Relaxed surfaces of MgPo (P63/mmc)

Miller indices refer to the conventional cell with roughly a = 4.3 Å, c = 14.1 Å. A slab's termination, or an adsorbate's site, needn't be the most stable one. Unless it was free, the lattice is the bulk crystal's, which may come from another functional.

A (10-10) slab (12 Mg and 12 Po atoms), relaxed in r2SCAN+rVV10:
24
Lattice="4.3265 0 0 0 14.0364 0 0 0 26.8096" pbc="T T F"
Po 2.163 10.527 7.134
Mg 0 8.989 8.555
Mg 0 12.065 8.555
Po 2.163 0.063 9.524
Po 2.163 6.955 9.524
Mg 0 1.606 10.954
Mg 0 5.412 10.954
Po 0 10.527 11.128
Po 2.163 3.509 11.951
Mg 2.163 8.636 12.015
Mg 2.163 12.419 12.015
Po 0 0 13.405
Po 0 7.018 13.405
Mg 2.163 1.618 14.795
Mg 2.163 5.401 14.795
Po 2.163 10.527 14.858
Po 0 3.509 15.681
Mg 0 8.624 15.855
Mg 0 12.43 15.855
Po 2.163 7.081 17.285
Po 2.163 13.973 17.285
Mg 0 1.971 18.255
Mg 0 5.047 18.255
Po 2.163 3.509 19.676

A (11-28) slab (32 Mg and 32 Po atoms), relaxed in r2SCAN+rVV10:
64
Lattice="7.4937 0 0 0 22.2827 0 0 0 23.8622" pbc="T T F"
Po 7.251 1.155 6.929
Po 2.178 6.692 6.913
Po 0.243 12.297 6.929
Po 5.316 17.834 6.913
Mg 0.94 3.884 7.487
Mg 6.553 15.026 7.487
Mg 1.34 9.478 7.574
Mg 6.153 20.62 7.574
Po 3.919 10.445 8.365
Po 3.575 21.586 8.365
Po 6.04 5.073 8.466
Po 1.454 16.214 8.466
Mg 4.418 7.533 8.577
Mg 3.076 18.674 8.577
Mg 5.125 2.079 8.671
Mg 2.369 13.22 8.671
Mg 1.017 0.645 9.599
Mg 6.477 11.786 9.599
Mg 1.172 6.209 9.7
Mg 6.322 17.35 9.7
Po 2.546 3.219 9.759
Po 4.948 14.36 9.759
Po 7.409 8.924 9.996
Po 0.084 20.066 9.996
Mg 2.562 9.99 11.046
Mg 4.932 21.131 11.046
Mg 5.091 4.401 11.201
Mg 2.403 15.542 11.201
Po 6.232 1.584 11.34
Po 1.262 12.726 11.34
Po 3.652 7.134 11.368
Po 3.842 18.275 11.368
Po 0.095 5.51 12.494
Po 5.009 11.059 12.522
Po 7.399 16.651 12.494
Po 2.485 22.201 12.522
Mg 6.149 8.242 12.661
Mg 1.344 19.384 12.661
Mg 1.185 2.653 12.816
Mg 6.309 13.795 12.816
Po 3.831 3.719 13.866
Po 3.662 14.86 13.866
Po 1.201 9.425 14.103
Po 6.292 20.566 14.103
Mg 2.575 6.434 14.162
Mg 4.918 17.576 14.162
Mg 4.764 0.857 14.263
Mg 2.73 11.999 14.263
Mg 6.116 10.564 15.191
Mg 1.378 21.706 15.191
Mg 6.823 5.11 15.285
Mg 0.671 16.252 15.285
Po 5.201 7.57 15.397
Po 2.293 18.712 15.397
Po 7.322 2.199 15.497
Po 0.172 13.34 15.497
Mg 2.406 3.165 16.288
Mg 5.087 14.306 16.288
Mg 2.806 8.759 16.375
Mg 4.687 19.9 16.375
Po 3.504 0.347 16.933
Po 1.569 5.951 16.949
Po 3.99 11.488 16.933
Po 5.924 17.093 16.949

A (10-12) slab (16 Mg and 16 Po atoms), relaxed in r2SCAN+rVV10:
32
Lattice="4.3265 0 0 0 15.9115 0 0 0 28.0942" pbc="T T F"
Mg 0 9.187 8.128
Po 0 6.468 8.327
Po 2.163 10.713 8.881
Po 0 2.467 8.996
Mg 2.163 4.465 9.176
Po 0 14.265 9.503
Mg 2.163 0.256 9.777
Mg 2.163 7.699 10.366
Mg 0 11.698 11.058
Mg 0 2.97 11.957
Po 2.163 5.174 12
Po 0 8.807 12.265
Mg 0 14.719 12.41
Po 2.163 0.977 12.607
Po 2.163 12.53 12.914
Mg 0 6.15 13.922
Mg 2.163 9.791 14.172
Po 0 3.411 15.18
Po 0 14.964 15.487
Mg 2.163 1.222 15.684
Po 2.163 7.134 15.829
Po 0 10.768 16.094
Mg 2.163 12.971 16.137
Mg 2.163 4.243 17.036
Mg 0 8.242 17.728
Mg 0 15.685 18.318
Po 2.163 1.676 18.591
Mg 0 11.476 18.918
Po 2.163 13.475 19.098
Po 0 5.228 19.213
Po 2.163 9.473 19.767
Mg 2.163 6.754 19.966

A (21-30) slab (32 Mg and 32 Po atoms), relaxed in r2SCAN+rVV10:
64
Lattice="11.4469 0 0 0 14.0364 0 0 0 26.1215" pbc="T T F"
Po 2.941 10.527 6.959
Po 7.285 0.09 8.02
Po 7.285 6.929 8.02
Mg 4.873 8.767 8.203
Po 10.199 10.527 8.182
Mg 4.873 12.288 8.203
Po 0.426 3.509 8.587
Mg 9.617 1.744 9.018
Mg 9.617 5.274 9.018
Mg 1.142 9.005 9.088
Mg 1.142 12.05 9.088
Po 3.094 0.165 9.386
Po 3.094 6.853 9.386
Mg 8.459 8.811 9.965
Mg 8.459 12.244 9.965
Mg 5.711 1.379 10.169
Mg 5.711 5.639 10.169
Po 5.928 10.527 10.258
Po 7.884 3.509 10.519
Po 10.686 7.13 10.938
Po 10.686 13.925 10.938
Mg 1.439 1.932 11.187
Mg 1.439 5.086 11.187
Po 1.785 10.527 11.537
Po 4.059 3.509 11.636
Mg 4.029 8.576 11.902
Mg 4.029 12.478 11.902
Po 6.626 7.178 12.469
Po 6.626 13.877 12.469
Mg 9.008 1.732 12.729
Mg 9.008 5.286 12.729
Po 9.119 10.527 12.835
Po 11.322 3.509 13.287
Mg 11.433 8.75 13.392
Mg 11.433 12.304 13.392
Po 2.368 0.16 13.652
Po 2.368 6.858 13.652
Mg 4.965 1.558 14.22
Mg 4.965 5.46 14.22
Po 4.935 10.527 14.486
Po 7.209 3.509 14.584
Mg 7.555 8.95 14.935
Mg 7.555 12.104 14.935
Po 9.755 0.112 15.184
Po 9.755 6.907 15.184
Po 1.11 10.527 15.602
Po 3.066 3.509 15.864
Mg 3.283 8.397 15.952
Mg 3.283 12.657 15.952
Mg 0.535 1.792 16.157
Mg 0.535 5.226 16.157
Po 5.9 7.183 16.736
Po 5.9 13.871 16.736
Mg 7.852 1.987 17.034
Mg 7.852 5.031 17.034
Mg 10.824 8.762 17.104
Mg 10.824 12.292 17.104
Po 8.568 10.527 17.535
Mg 4.121 1.749 17.918
Po 10.242 3.509 17.94
Mg 4.121 5.269 17.918
Po 1.709 7.108 18.101
Po 1.709 13.947 18.101
Po 6.053 3.509 19.162

A (10-11) slab (24 Mg and 24 Po atoms), relaxed in r2SCAN+rVV10 with the first 18 atoms held:
48
Lattice="8.653 0 0 2.1633 14.5279 0 0 0 25.1803" pbc="T T F"
Po 4.327 13.562 10.78
Po 8.653 13.562 10.78
Po 2.163 9.849 11.082
Po 6.49 9.849 11.082
Mg 4.327 7.834 11.837
Mg 8.653 7.834 11.837
Mg 4.327 0.409 12.44
Mg 8.653 0.409 12.44
Po 2.163 5.814 12.59
Po 6.49 5.814 12.59
Mg 4.327 11.22 12.74
Mg 8.653 11.22 12.74
Mg 4.327 3.795 13.344
Mg 8.653 3.795 13.344
Po 2.163 1.78 14.099
Po 6.49 1.78 14.099
Po 2.163 12.595 14.4
Po 6.49 12.595 14.4
Po 8.699 0.559 6.99
Po 4.787 11.073 7.179
Po 8.955 10.785 7.267
Mg 6.732 8.961 8.259
Mg 2.655 9.379 8.29
Mg 2.435 12.585 8.381
Po 4.266 6.953 8.763
Po 8.511 6.673 8.888
Mg 6.869 1.306 9.039
Mg 1.833 1.316 9.059
Mg 6.825 11.965 9.065
Mg 2.22 5.125 9.739
Mg 6.326 5.045 9.755
Po 4.336 2.751 9.903
Po 8.665 3.002 10.549
Po 8.641 8.627 14.631
Po 4.317 8.877 15.277
Mg 6.433 6.503 15.441
Mg 2.327 6.583 15.425
Mg 1.784 10.323 16.141
Mg 6.82 10.313 16.121
Mg 3.992 14.192 16.115
Po 8.795 4.956 16.292
Po 4.387 4.675 16.417
Mg 8.382 13.572 16.799
Mg 5.998 2.25 16.891
Mg 1.921 2.668 16.921
Po 8.351 0.844 17.913
Po 3.866 0.555 18.001
Po 8.607 11.07 18.191

A (10-13) slab (32 Mg and 32 Po atoms), relaxed in r2SCAN+rVV10 with the first 22 atoms held:
64
Lattice="8.653 0 0 2.1633 17.9825 0 0 0 26.0186" pbc="T T F"
Po 2.163 2.752 10.939
Po 6.49 2.752 10.939
Mg 4.327 9.205 11.306
Mg 8.653 9.205 11.306
Po 4.327 6.272 12.158
Po 8.653 6.272 12.158
Mg 4.327 3.339 13.009
Mg 8.653 3.339 13.009
Po 2.163 9.792 13.376
Po 6.49 9.792 13.376
Mg 4.327 11.94 13.497
Mg 8.653 11.94 13.497
Po 2.163 14.092 13.62
Po 6.49 14.092 13.62
Mg 4.327 16.244 13.743
Mg 8.653 16.244 13.743
Po 4.327 0.41 13.864
Po 8.653 0.41 13.864
Mg 2.163 6.863 14.231
Mg 6.49 6.863 14.231
Po 2.163 3.93 15.082
Po 6.49 3.93 15.082
Po 6.51 14.285 7.401
Po 2.169 14.363 7.381
Po 4.313 0.444 7.562
Po 8.64 0.773 7.587
Po 4.336 4.888 7.697
Po 8.666 4.886 7.884
Mg 4.355 16.23 7.876
Mg 8.655 16.263 7.876
Mg 2.341 2.687 8.018
Mg 6.311 2.678 8.02
Mg 8.672 7.596 8.168
Mg 6.512 11.715 8.714
Mg 2.153 11.758 8.706
Po 2.311 8.854 9.048
Po 6.365 8.817 9.069
Mg 2.339 5.515 9.881
Mg 6.336 5.519 9.883
Mg 2.159 14.465 10.436
Mg 6.5 14.475 10.43
Po 4.334 12.212 10.53
Po 8.657 12.247 10.544
Mg 4.323 0.622 10.601
Mg 8.655 0.679 10.567
Po 4.306 16.496 10.777
Po 8.673 16.512 10.781
Mg 6.465 9.547 16.305
Mg 2.179 9.611 16.313
Mg 2.161 13.725 16.448
Mg 1.769 1.229 16.511
Mg 6.88 1.222 16.527
Po 4.322 7.35 16.461
Po 8.663 7.488 16.526
Mg 6.525 14.031 16.524
Po 4.345 11.668 16.645
Po 8.601 11.726 16.628
Mg 6.488 17.394 16.571
Mg 4.327 4.371 16.881
Mg 8.653 4.583 16.94
Po 4.177 15.914 16.934
Po 8.842 15.976 16.913
Po 4.321 1.77 18.15
Po 8.656 2.235 18.508
